Relaxed point defects in AlSi29NC29 (P31m)

Each is one defect in a periodic cell, named by the atoms that it adds and removes. Nearby atoms may have rearranged, and its site needn't be the most stable one. Unless it was free, the lattice is the bulk crystal's, which may come from another functional.

N in place of one Si atom (Al3C87N4Si86, charge -1), loosely relaxed in r2SCAN:
180
Lattice="7.9958 4.6164 0 0 9.2327 0 0 0 25.2347" pbc="T T T"
C 2.644 1.536 1.908
C 0 6.138 1.906
C 5.331 6.162 1.905
C 2.666 7.69 1.901
C 5.331 12.305 1.897
N 2.668 4.614 1.999
N 5.329 9.237 2.004
N 7.99 13.844 2.001
C 0 3.071 2.157
Si 4.442 4.624 2.526
Si 1.775 6.151 2.532
Si 4.448 7.702 2.533
Si 1.769 9.232 2.533
Si 4.428 10.769 2.528
Si 7.117 12.307 2.526
Si 1.74 3.076 2.555
Si 7.118 6.19 2.554
Si 7.128 9.199 2.556
C 4.439 4.625 4.423
C 1.782 6.153 4.428
C 4.448 7.707 4.428
C 1.767 9.24 4.428
C 4.443 10.772 4.423
C 7.111 12.319 4.423
C 1.814 3.092 4.457
C 7.097 6.128 4.456
C 7.084 9.268 4.458
Si -0.001 3.08 5.003
Si 5.33 3.08 5.044
Si 2.665 7.697 5.048
Si 2.667 1.546 5.057
Si 2.672 4.616 5.071
Si 7.988 4.615 5.07
Si 5.332 6.153 5.058
Si 5.331 9.243 5.07
Si 7.99 10.775 5.058
C 2.662 7.691 6.947
C 7.992 7.69 6.936
C 5.327 12.307 6.945
C 2.665 4.617 6.962
C 0.001 6.156 6.955
C 5.322 6.152 6.955
C 5.322 9.229 6.962
C 2.664 10.763 6.954
C 7.995 13.84 6.962
Si 1.77 3.077 7.568
Si 4.441 4.617 7.579
Si 1.776 6.158 7.578
Si 7.107 6.159 7.568
Si 4.438 7.693 7.578
Si 1.776 9.231 7.578
Si 7.109 9.229 7.567
Si 4.439 10.772 7.578
Si 7.105 12.309 7.579
C 1.776 3.083 9.468
C 4.443 4.62 9.473
C 1.777 6.162 9.472
C 7.107 6.161 9.468
C 4.44 7.699 9.472
C 1.778 9.237 9.472
C 7.108 9.237 9.467
C 4.442 10.778 9.472
C 7.106 12.315 9.472
Si 2.663 1.541 10.095
Si 5.329 3.079 10.098
Si 2.663 4.617 10.095
Si 7.994 4.618 10.095
Si 5.33 6.157 10.095
Si 2.664 7.695 10.099
Si 7.994 7.695 10.095
Si 5.33 9.234 10.095
Si 7.994 10.772 10.095
C 2.661 4.612 11.988
C 5.327 6.151 11.988
C 2.661 7.69 11.989
C 7.992 7.69 11.988
C 5.327 9.229 11.988
C 2.661 10.768 11.988
C 7.992 10.767 11.988
C 5.327 12.306 11.989
C 7.991 13.845 11.988
Si 1.774 3.077 12.618
Si 4.44 4.616 12.617
Si 1.774 6.155 12.616
Si 7.104 6.155 12.617
Si 4.44 7.694 12.616
Si 1.774 9.233 12.616
Si 7.105 9.233 12.617
Si 4.439 10.771 12.617
Si 7.105 12.31 12.617
C 1.776 3.083 14.507
C 4.441 4.622 14.506
C 1.776 6.16 14.506
C 7.107 6.16 14.507
C 4.441 7.699 14.505
C 1.776 9.238 14.505
C 7.107 9.238 14.507
C 4.441 10.777 14.506
C 7.107 12.315 14.506
Si 2.663 1.539 15.139
Si 5.329 3.079 15.139
Si 2.664 4.618 15.138
Si 7.994 4.617 15.138
Si 5.328 6.157 15.139
Si 2.663 7.695 15.139
Si 7.994 7.695 15.14
Si 5.328 9.234 15.138
Si 7.995 10.773 15.139
C 2.663 4.613 17.024
C 5.325 6.151 17.026
C 2.661 7.69 17.027
C 7.992 7.69 17.027
C 5.325 9.229 17.023
C 2.661 10.766 17.026
C 7.993 10.768 17.026
C 5.326 12.306 17.026
C 7.992 13.843 17.023
Si 1.778 3.078 17.658
Si 4.439 4.616 17.663
Si 1.777 6.154 17.664
Si 7.104 6.15 17.658
Si 4.439 7.696 17.663
Si 1.772 9.231 17.663
Si 7.102 9.235 17.658
Si 4.44 10.771 17.663
Si 7.105 12.311 17.662
C 1.782 3.085 19.538
C 4.442 4.622 19.547
C 1.781 6.158 19.55
C 7.106 6.154 19.539
C 4.441 7.704 19.548
C 1.772 9.236 19.548
C 7.102 9.243 19.538
C 4.441 10.777 19.547
C 7.106 12.315 19.546
Si 2.661 1.538 20.18
Si 5.328 3.079 20.185
Si 2.669 4.616 20.197
Si 7.99 4.613 20.197
Si 0.001 6.157 20.18
Si 5.327 6.159 20.181
Si 2.663 7.696 20.19
Si 7.994 7.696 20.151
Si 5.327 9.238 20.196
C 7.992 7.69 22.002
C 2.673 4.61 22.094
C 0.004 6.149 22.056
C 5.325 6.158 22.056
C 2.662 7.69 22.072
C 5.324 9.239 22.091
C 2.655 10.763 22.054
C 5.327 12.307 22.066
C 7.985 13.837 22.093
Si 1.745 3.065 22.684
Si 4.467 4.625 22.722
Si 1.774 6.161 22.726
Si 7.108 6.187 22.684
Si 4.436 7.691 22.725
Si 1.78 9.23 22.725
Si 7.132 9.214 22.683
Si 4.418 10.791 22.72
Si 7.1 12.283 22.721
C 1.485 3.028 24.568
C 4.575 4.655 24.606
C 1.754 6.221 24.601
C 7.201 6.445 24.568
C 4.403 7.655 24.599
C 7.309 9.012 24.564
C 1.838 9.224 24.599
C 4.34 10.876 24.604
C 7.075 12.185 24.605
N 7.991 7.695 24.781
Si 2.558 1.565 25.192
Si 5.329 3.08 25.185
Al 2.63 4.585 25.177
Al 7.98 4.662 25.177
Si 0.032 6.05 25.194
Si 5.406 6.236 25.194
Si 2.665 7.697 25.188
Al 5.375 9.226 25.174

C in place of one Al atom (Al2C88N3Si87, charge +1), loosely relaxed in r2SCAN:
180
Lattice="7.9958 4.6164 0 0 9.2327 0 0 0 25.2347" pbc="T T T"
C 5.337 6.147 1.889
C 2.656 7.696 1.889
C 7.994 7.675 1.888
C 2.649 10.758 1.887
C 7.986 10.78 1.887
C 5.344 12.307 1.887
N 2.664 4.614 1.987
N 5.329 9.232 1.983
N 7.995 13.847 2.121
Si 1.775 3.075 2.538
Si 4.448 4.613 2.538
Si 1.77 6.161 2.538
Si 4.442 7.694 2.53
Si 7.109 9.229 2.53
Si 4.437 10.774 2.529
Si 7.126 12.342 2.55
Si 7.121 6.126 2.55
Si 1.742 9.23 2.551
C 1.78 3.088 4.416
C 4.439 4.623 4.416
C 1.781 6.157 4.416
C 7.107 6.164 4.433
C 4.445 7.704 4.411
C 1.781 9.239 4.433
C 7.104 9.239 4.41
C 4.445 10.774 4.41
C 7.107 12.314 4.432
Si 0 0.002 5.068
Si 2.666 1.539 5.059
Si 5.332 3.078 5.059
Si 2.665 4.619 5.065
Si 5.332 6.16 5.059
Si 2.666 7.699 5.059
Si 7.993 7.696 5.059
Si 5.33 9.235 5.06
Si 7.993 10.774 5.059
C 5.326 3.074 6.944
C 2.663 4.613 6.946
C 5.326 6.152 6.944
C 2.664 7.689 6.944
C 7.994 7.693 6.944
C 5.328 9.229 6.944
C 2.665 10.77 6.944
C 7.995 10.767 6.944
C 7.994 13.845 6.952
Si 1.776 3.078 7.581
Si 4.441 4.617 7.581
Si 1.776 6.156 7.581
Si 7.106 6.156 7.58
Si 4.44 7.693 7.581
Si 1.777 9.233 7.581
Si 7.107 9.234 7.581
Si 4.441 10.773 7.582
Si 7.106 12.31 7.581
C 1.778 3.083 9.468
C 4.443 4.622 9.468
C 1.778 6.161 9.467
C 7.108 6.161 9.468
C 4.443 7.7 9.468
C 1.778 9.239 9.468
C 7.108 9.238 9.468
C 4.443 10.777 9.469
C 7.108 12.315 9.469
Si 0 0.002 10.1
Si 2.665 1.541 10.101
Si 0 3.079 10.101
Si 5.33 3.079 10.101
Si 2.665 4.618 10.1
Si 0 6.157 10.1
Si 5.33 6.157 10.1
Si 2.665 7.696 10.1
Si 5.33 9.234 10.101
C 2.663 4.613 11.99
C 5.328 6.151 11.991
C 2.663 7.69 11.99
C 7.993 7.69 11.991
C 5.328 9.229 11.991
C 2.663 10.767 11.991
C 7.993 10.767 11.991
C 5.328 12.306 11.991
C 7.993 13.845 11.991
Si 1.776 3.078 12.619
Si 4.441 4.616 12.619
Si 1.776 6.155 12.619
Si 7.106 6.155 12.62
Si 4.441 7.694 12.619
Si 1.776 9.232 12.619
Si 7.106 9.233 12.619
Si 4.441 10.771 12.62
Si 7.106 12.31 12.62
C 1.778 3.083 14.512
C 4.442 4.622 14.513
C 1.778 6.16 14.512
C 7.108 6.161 14.514
C 4.443 7.699 14.513
C 1.778 9.238 14.513
C 7.108 9.238 14.513
C 4.443 10.776 14.514
C 7.108 12.315 14.514
Si 0 0.001 15.137
Si 2.665 1.541 15.138
Si 0 3.08 15.138
Si 5.329 3.079 15.138
Si 2.665 4.617 15.14
Si 0.001 6.155 15.138
Si 5.329 6.156 15.138
Si 2.665 7.694 15.137
Si 5.33 9.234 15.14
C 2.663 4.612 17.039
C 5.326 6.151 17.035
C 2.664 7.688 17.034
C 7.994 7.692 17.035
C 5.328 9.229 17.038
C 2.665 10.769 17.035
C 7.995 10.765 17.035
C 5.326 12.306 17.035
C 7.993 13.845 17.034
Si 7.104 6.157 17.65
Si 1.78 9.232 17.649
Si 7.104 12.306 17.65
Si 1.776 3.077 17.66
Si 4.441 4.616 17.661
Si 1.776 6.154 17.66
Si 4.441 7.694 17.66
Si 7.106 9.233 17.661
Si 4.441 10.771 17.662
C 7.106 6.164 19.545
C 1.782 9.238 19.545
C 7.106 12.311 19.545
C 1.777 3.082 19.564
C 4.442 4.621 19.564
C 1.778 6.159 19.564
C 4.443 7.7 19.563
C 7.107 9.238 19.565
C 4.444 10.776 19.565
Si -0.001 0.001 20.133
Si 2.664 1.538 20.177
Si 5.332 3.078 20.177
Si 2.664 4.616 20.191
Si 5.332 6.157 20.176
Si 2.664 7.697 20.176
Si 7.993 7.694 20.176
Si 5.33 9.233 20.194
Si 7.994 10.774 20.177
C 7.993 13.845 22.013
C 2.662 4.611 22.095
C 5.331 6.151 22.083
C 2.662 7.692 22.084
C 7.991 7.686 22.084
C 5.328 9.229 22.1
C 2.661 10.762 22.085
C 7.991 10.77 22.085
C 5.333 12.306 22.085
Si 7.118 6.133 22.649
Si 1.751 9.231 22.649
Si 7.119 12.33 22.65
Si 1.773 3.072 22.716
Si 4.445 4.616 22.717
Si 1.774 6.159 22.716
Si 4.439 7.689 22.718
Si 7.112 9.232 22.72
Si 4.438 10.776 22.72
C 1.747 3.03 24.589
C 4.505 4.62 24.591
C 7.228 5.954 24.622
C 1.746 6.213 24.591
C 4.406 7.634 24.601
C 1.54 9.239 24.622
C 7.189 9.235 24.603
C 4.401 10.847 24.603
C 7.225 12.518 24.621
C 7.995 4.617 24.786
Si 2.605 1.552 25.194
Si 0.04 3.034 25.194
Si 5.347 3.133 25.194
Al 2.665 4.617 25.193
Si 5.345 6.103 25.195
Si 0.038 6.196 25.194
Si 2.613 7.681 25.194
Al 5.331 9.237 25.19

Al in place of one N atom (Al4C87N2Si87, charge +4), loosely relaxed in r2SCAN:
180
Lattice="7.9958 4.6164 0 0 9.2327 0 0 0 25.2347" pbc="T T T"
Al 0.029 0.055 0.949
C 2.677 1.554 1.893
C 0.007 3.099 1.894
C 5.308 3.078 1.889
C 0.013 6.131 1.89
C 5.296 6.167 1.898
C 2.694 7.668 1.898
N 2.664 4.609 2.005
N 5.33 9.228 2.001
Si 1.782 3.089 2.576
Si 4.429 4.625 2.574
Si 1.791 6.146 2.574
Si 6.996 6.321 2.626
Si 4.443 7.695 2.572
Si 1.976 9.215 2.628
Si 7.093 9.236 2.577
Si 4.455 10.757 2.579
Si 7.018 12.148 2.626
C 1.781 3.085 4.436
C 4.437 4.621 4.435
C 1.783 6.153 4.436
C 7.103 6.164 4.438
C 4.448 7.704 4.434
C 1.785 9.233 4.439
C 7.102 9.238 4.436
C 4.448 10.769 4.436
C 7.109 12.313 4.438
Si 0.002 0.003 5.085
Si 2.67 1.553 5.103
Si 0.011 3.089 5.103
Si 5.315 3.083 5.102
Si 2.666 4.615 5.106
Si 0.014 6.144 5.103
Si 5.314 6.153 5.104
Si 2.673 7.677 5.105
Si 5.331 9.232 5.112
C 7.995 13.844 6.946
C 0 3.073 6.963
C 2.664 4.611 6.967
C 0 6.149 6.962
C 5.327 6.149 6.964
C 2.664 7.687 6.964
C 5.329 9.227 6.97
C 2.664 10.768 6.963
C 5.328 12.306 6.962
Si 1.777 3.077 7.617
Si 4.44 4.615 7.617
Si 1.778 6.152 7.617
Si 7.106 6.154 7.609
Si 4.442 7.693 7.616
Si 1.778 9.231 7.609
Si 7.107 9.231 7.615
Si 4.442 10.77 7.615
Si 7.107 12.309 7.609
C 1.778 3.082 9.487
C 4.444 4.621 9.487
C 1.778 6.16 9.487
C 7.11 6.159 9.481
C 4.444 7.698 9.486
C 1.778 9.237 9.481
C 7.109 9.237 9.486
C 4.444 10.776 9.486
C 7.11 12.316 9.481
Si 0.001 0.001 10.123
Si 2.665 1.539 10.124
Si 0.001 3.078 10.123
Si 5.332 3.079 10.123
Si 2.666 4.617 10.125
Si 0.001 6.157 10.123
Si 5.332 6.156 10.123
Si 2.665 7.695 10.124
Si 5.331 9.234 10.124
C 2.663 4.61 12.006
C 5.329 6.148 12.005
C 2.663 7.688 12.005
C 7.993 7.687 12.005
C 5.328 9.226 12.005
C 2.663 10.764 12.005
C 7.993 10.766 12.005
C 5.329 12.303 12.005
C 7.993 13.842 12.004
Si 1.775 3.073 12.634
Si 4.441 4.612 12.634
Si 1.775 6.151 12.634
Si 7.106 6.151 12.634
Si 4.44 7.689 12.633
Si 1.775 9.229 12.635
Si 7.106 9.229 12.634
Si 4.44 10.768 12.634
Si 7.106 12.306 12.635
C 1.779 3.082 14.524
C 4.444 4.621 14.524
C 1.779 6.16 14.524
C 7.11 6.16 14.525
C 4.444 7.699 14.524
C 1.778 9.238 14.525
C 7.11 9.238 14.524
C 4.444 10.777 14.524
C 7.11 12.316 14.526
Si 0.001 0.003 15.144
Si 2.666 1.542 15.143
Si 0.002 3.08 15.143
Si 5.332 3.081 15.143
Si 2.667 4.619 15.141
Si 0.002 6.158 15.143
Si 5.332 6.158 15.142
Si 2.667 7.697 15.142
Si 5.332 9.236 15.14
C 2.664 4.611 17.04
C 5.328 6.15 17.044
C 2.664 7.688 17.044
C 7.994 7.689 17.044
C 5.329 9.227 17.038
C 2.664 10.766 17.044
C 7.994 10.765 17.044
C 5.328 12.305 17.044
C 7.994 13.843 17.047
Si 1.777 3.077 17.648
Si 4.438 4.614 17.648
Si 1.778 6.15 17.648
Si 7.105 6.154 17.645
Si 4.443 7.694 17.646
Si 1.778 9.23 17.645
Si 7.103 9.229 17.646
Si 4.443 10.766 17.646
Si 7.105 12.305 17.646
C 1.78 3.085 19.56
C 4.438 4.62 19.559
C 1.781 6.154 19.559
C 7.107 6.16 19.567
C 4.446 7.701 19.555
C 1.78 9.235 19.567
C 7.105 9.236 19.555
C 4.445 10.771 19.555
C 7.108 12.312 19.567
Si 0 0 20.116
Si 2.672 1.547 20.143
Si 0.005 3.088 20.143
Si 5.318 3.077 20.143
Si 0.006 6.143 20.143
Si 5.318 6.156 20.142
Si 2.673 7.683 20.142
Si 2.665 4.616 20.177
Si 5.331 9.233 20.171
C 2.679 1.552 22.061
C 0.007 3.095 22.061
C 5.299 3.068 22.059
C 2.663 4.608 22.102
C 0.011 6.121 22.059
C 5.299 6.153 22.061
C 2.682 7.663 22.061
C 5.329 9.227 22.097
C 7.993 13.841 22.084
Si 7.033 6.273 22.585
Si 1.916 9.226 22.585
Si 7.035 12.182 22.585
Si 1.776 3.075 22.716
Si 4.439 4.614 22.717
Si 1.778 6.15 22.717
Si 4.442 7.692 22.712
Si 7.109 9.229 22.709
Si 4.439 10.771 22.708
Al 7.989 13.839 23.976
C 1.739 3.013 24.604
C 4.524 4.622 24.606
C 1.74 6.229 24.606
C 4.408 7.635 24.598
C 7.185 9.235 24.596
C 4.404 10.841 24.595
C 7.098 6.178 24.676
C 1.798 9.236 24.675
C 7.094 12.286 24.656
Si 2.676 1.564 25.185
Si 0.016 3.1 25.187
Si 5.307 3.084 25.181
Al 2.666 4.616 25.181
Si 0.018 6.138 25.183
Si 5.307 6.153 25.195
Si 2.675 7.672 25.195
Al 5.332 9.235 25.178

Al in place of one N atom (Al4C87N2Si87, charge -2), loosely relaxed in r2SCAN:
180
Lattice="7.9958 4.6164 0 0 9.2327 0 0 0 25.2347" pbc="T T T"
Al 7.99 13.832 1.717
C 5.275 6.19 1.898
C 2.727 7.661 1.899
C 7.984 7.758 1.896
C 7.993 10.693 1.899
C 2.73 10.792 1.895
C 5.266 12.267 1.898
N 2.664 4.614 2.007
N 5.33 9.229 2.005
Si 1.766 3.058 2.525
Si 4.467 4.617 2.527
Si 1.765 6.178 2.527
Si 4.438 7.684 2.534
Si 7.122 9.229 2.533
Si 4.432 10.782 2.532
Si 7.017 6.306 2.631
Si 1.957 9.229 2.632
Si 7.01 12.141 2.645
C 1.778 3.08 4.439
C 4.447 4.621 4.441
C 1.777 6.162 4.441
C 4.447 7.703 4.443
C 7.104 9.238 4.443
C 4.447 10.771 4.442
C 7.081 6.207 4.529
C 1.834 9.236 4.529
C 7.083 12.269 4.533
Si 0.002 0.003 5.007
Si 2.666 4.617 5.054
Si 5.324 6.168 5.086
Si 2.68 7.694 5.087
Si 7.99 7.707 5.086
Si 5.331 9.233 5.068
Si 2.68 10.773 5.086
Si 7.991 10.758 5.088
Si 5.321 12.3 5.088
C 2.667 1.545 6.986
C 0.007 3.08 6.986
C 5.316 3.074 6.987
C 2.664 4.611 6.966
C 0.007 6.14 6.987
C 5.317 6.147 6.986
C 2.668 7.677 6.987
C 5.329 9.227 6.974
C 7.994 13.843 6.955
Si 1.78 3.081 7.594
Si 4.435 4.614 7.595
Si 1.78 6.148 7.595
Si 7.11 6.149 7.575
Si 4.441 7.69 7.595
Si 1.771 9.231 7.574
Si 7.109 9.23 7.596
Si 4.44 10.771 7.595
Si 7.109 12.312 7.575
C 1.78 3.083 9.492
C 4.44 4.62 9.492
C 1.78 6.156 9.492
C 7.109 6.158 9.481
C 4.444 7.699 9.491
C 1.778 9.236 9.481
C 7.106 9.236 9.492
C 4.445 10.773 9.491
C 7.109 12.314 9.482
Si 0 -0.001 10.098
Si 0 3.076 10.103
Si 2.665 4.616 10.111
Si 0 6.156 10.103
Si 5.332 6.155 10.103
Si 2.665 7.694 10.103
Si 5.33 9.232 10.109
Si 2.665 10.77 10.103
Si 5.332 12.309 10.103
C 2.663 4.61 12.001
C 5.329 6.149 11.997
C 2.663 7.688 11.997
C 7.994 7.687 11.997
C 5.329 9.226 12
C 2.663 10.765 11.997
C 7.993 10.766 11.997
C 5.329 12.304 11.996
C 7.994 13.843 11.994
Si 1.776 3.074 12.621
Si 4.443 4.614 12.621
Si 1.776 6.153 12.621
Si 7.107 6.152 12.62
Si 4.441 7.691 12.621
Si 1.776 9.23 12.62
Si 7.107 9.23 12.621
Si 4.441 10.769 12.621
Si 7.107 12.308 12.62
C 1.778 3.081 14.508
C 4.444 4.62 14.507
C 1.778 6.159 14.507
C 7.109 6.159 14.508
C 4.443 7.697 14.507
C 1.778 9.236 14.507
C 7.11 9.236 14.507
C 4.443 10.776 14.507
C 7.109 12.314 14.507
Si 0 0 15.139
Si 2.665 1.538 15.139
Si 0 3.077 15.139
Si 5.331 3.077 15.139
Si 2.665 4.616 15.136
Si 0 6.155 15.139
Si 5.331 6.155 15.139
Si 2.665 7.694 15.139
Si 5.331 9.233 15.136
C 2.664 4.611 17.014
C 5.329 6.149 17.021
C 2.664 7.689 17.021
C 7.994 7.688 17.021
C 5.329 9.227 17.014
C 2.664 10.766 17.02
C 7.994 10.766 17.021
C 5.329 12.305 17.02
C 7.994 13.844 17.02
Si 1.779 3.079 17.656
Si 4.438 4.614 17.655
Si 1.778 6.15 17.655
Si 7.108 6.152 17.66
Si 4.444 7.695 17.656
Si 1.775 9.231 17.66
Si 7.104 9.231 17.656
Si 4.444 10.767 17.656
Si 7.108 12.31 17.66
C 1.782 3.088 19.529
C 4.437 4.62 19.528
C 1.782 6.153 19.528
C 7.109 6.16 19.538
C 4.446 7.702 19.529
C 1.779 9.237 19.537
C 7.105 9.238 19.529
C 4.447 10.772 19.529
C 7.109 12.315 19.537
Si 0.001 0.001 20.19
Si 2.67 1.548 20.168
Si 0.006 3.086 20.168
Si 5.323 3.079 20.168
Si 2.666 4.617 20.198
Si 0.006 6.149 20.169
Si 5.322 6.155 20.168
Si 2.67 7.686 20.168
Si 5.331 9.233 20.192
C 2.672 1.551 22.027
C 0.009 3.089 22.027
C 5.312 3.074 22.027
C 0.009 6.136 22.027
C 5.31 6.15 22.027
C 2.673 7.672 22.027
C 2.664 4.611 22.09
C 5.33 9.228 22.078
C 7.995 13.845 22.079
Si 1.77 3.064 22.724
Si 4.457 4.615 22.723
Si 1.77 6.167 22.723
Si 7.072 6.214 22.66
Si 4.436 7.682 22.723
Si 1.845 9.231 22.66
Si 7.122 9.232 22.72
Si 4.435 10.784 22.72
Si 7.076 12.255 22.661
C 7.025 6.303 24.477
C 1.942 9.236 24.477
C 7.036 12.187 24.482
C 1.738 3.011 24.599
C 4.529 4.62 24.597
C 1.736 6.234 24.597
C 4.404 7.63 24.586
C 7.193 9.24 24.584
C 4.404 10.85 24.583
Al 0.005 0.012 24.694
Al 2.667 4.619 25.194
Si 5.343 6.163 25.186
Si 2.665 7.708 25.186
Si 7.983 7.694 25.183
Al 5.332 9.235 25.176
Si 2.671 10.761 25.183
Si 7.988 10.781 25.184
Si 5.342 12.308 25.183

Al in place of one N atom (Al4C87N2Si87, charge +3, atomic moments summing to 0.5 μB), loosely relaxed in r2SCAN:
180
Lattice="7.9958 4.6164 0 0 9.2327 0 0 0 25.2347" pbc="T T T"
Al 0.047 0.103 1.004
C 2.678 1.549 1.891
C 0.004 3.106 1.893
C 5.312 3.075 1.89
C 0.011 6.125 1.892
C 5.27 6.174 1.898
C 2.713 7.648 1.899
N 2.662 4.605 2
N 5.33 9.23 2.001
Si 1.777 3.081 2.569
Si 4.429 4.624 2.567
Si 1.792 6.143 2.567
Si 6.991 6.283 2.599
Si 4.442 7.691 2.569
Si 1.942 9.182 2.605
Si 7.096 9.226 2.573
Si 4.446 10.754 2.575
Si 7.029 12.15 2.62
C 1.779 3.083 4.433
C 4.435 4.622 4.433
C 1.785 6.15 4.434
C 7.101 6.162 4.439
C 4.448 7.705 4.437
C 1.785 9.228 4.44
C 7.102 9.238 4.435
C 4.449 10.769 4.436
C 7.11 12.31 4.438
Si 0.003 0.006 5.079
Si 2.667 1.546 5.094
Si 0.005 3.082 5.094
Si 5.316 3.084 5.096
Si 2.665 4.613 5.1
Si 0.015 6.143 5.098
Si 5.319 6.155 5.098
Si 2.672 7.681 5.1
Si 5.331 9.231 5.106
C 7.994 13.844 6.947
C 2.663 4.609 6.966
C 0 6.149 6.962
C 5.327 6.15 6.964
C 2.665 7.686 6.964
C 7.994 7.689 6.961
C 5.329 9.227 6.969
C 2.665 10.766 6.96
C 5.328 12.306 6.961
Si 1.776 3.075 7.611
Si 4.441 4.615 7.613
Si 1.778 6.152 7.613
Si 7.107 6.153 7.606
Si 4.442 7.692 7.615
Si 1.777 9.23 7.606
Si 7.107 9.23 7.613
Si 4.442 10.769 7.612
Si 7.108 12.309 7.606
C 1.778 3.081 9.485
C 4.444 4.62 9.486
C 1.778 6.158 9.486
C 7.109 6.158 9.481
C 4.444 7.698 9.488
C 1.778 9.236 9.481
C 7.109 9.236 9.486
C 4.444 10.776 9.486
C 7.109 12.314 9.481
Si 0 0 10.121
Si 2.665 1.538 10.122
Si 0.001 3.077 10.123
Si 5.331 3.078 10.123
Si 2.665 4.616 10.124
Si 0.001 6.156 10.123
Si 5.331 6.155 10.123
Si 2.665 7.694 10.123
Si 5.331 9.233 10.124
C 2.664 4.611 12.006
C 5.329 6.15 12.006
C 2.664 7.689 12.005
C 7.994 7.688 12.005
C 5.329 9.228 12.007
C 2.664 10.766 12.005
C 7.994 10.767 12.005
C 5.33 12.305 12.005
C 7.994 13.844 12.005
Si 1.776 3.076 12.632
Si 4.442 4.615 12.632
Si 1.776 6.154 12.632
Si 7.107 6.154 12.633
Si 4.442 7.692 12.632
Si 1.776 9.231 12.632
Si 7.108 9.231 12.633
Si 4.442 10.771 12.632
Si 7.107 12.309 12.632
C 1.778 3.081 14.524
C 4.444 4.62 14.524
C 1.778 6.159 14.524
C 7.109 6.158 14.526
C 4.443 7.697 14.524
C 1.778 9.236 14.525
C 7.109 9.236 14.525
C 4.443 10.776 14.524
C 7.109 12.314 14.525
Si 0 0 15.141
Si 2.665 1.539 15.141
Si 0 3.077 15.141
Si 5.331 3.078 15.14
Si 2.665 4.616 15.138
Si 0.001 6.155 15.14
Si 5.331 6.155 15.141
Si 2.665 7.694 15.14
Si 5.331 9.233 15.138
C 2.664 4.611 17.038
C 5.329 6.15 17.044
C 2.663 7.689 17.044
C 7.994 7.688 17.044
C 5.329 9.228 17.036
C 2.663 10.766 17.044
C 7.995 10.767 17.044
C 5.329 12.306 17.044
C 7.994 13.844 17.047
Si 1.778 3.079 17.648
Si 4.438 4.615 17.648
Si 1.779 6.151 17.648
Si 7.107 6.154 17.648
Si 4.444 7.696 17.645
Si 1.777 9.231 17.648
Si 7.104 9.232 17.645
Si 4.443 10.768 17.646
Si 7.107 12.308 17.648
C 1.78 3.085 19.558
C 4.438 4.622 19.558
C 1.782 6.155 19.558
C 7.109 6.16 19.57
C 4.446 7.703 19.552
C 1.778 9.237 19.57
C 7.104 9.238 19.552
C 4.446 10.772 19.552
C 7.109 12.315 19.569
Si 0 0.001 20.139
Si 2.673 1.549 20.148
Si 0.004 3.09 20.148
Si 5.318 3.078 20.147
Si 0.007 6.145 20.146
Si 5.318 6.158 20.147
Si 2.674 7.685 20.147
Si 2.665 4.616 20.18
Si 5.331 9.234 20.173
C 2.679 1.552 22.06
C 0.007 3.096 22.059
C 5.302 3.071 22.058
C 2.664 4.61 22.101
C 0.011 6.126 22.058
C 5.302 6.155 22.059
C 2.68 7.668 22.059
C 5.33 9.23 22.095
C 7.993 13.843 22.108
Si 7.034 6.275 22.608
Si 1.915 9.228 22.608
Si 7.038 12.188 22.601
Si 1.776 3.076 22.717
Si 4.441 4.617 22.719
Si 1.779 6.153 22.719
Si 4.441 7.693 22.713
Si 7.111 9.233 22.711
Si 4.44 10.775 22.711
Al 7.991 13.842 24.026
C 1.74 3.016 24.6
C 4.524 4.622 24.603
C 1.74 6.229 24.604
C 4.409 7.64 24.592
C 7.185 9.24 24.593
C 4.407 10.844 24.594
C 7.087 12.274 24.649
C 7.085 6.199 24.658
C 1.821 9.235 24.66
Si 2.678 1.566 25.187
Si 0.015 3.105 25.19
Si 5.309 3.087 25.186
Al 2.666 4.616 25.184
Si 0.019 6.139 25.189
Si 5.302 6.158 25.2
Si 2.68 7.67 25.201
Al 5.332 9.236 25.185
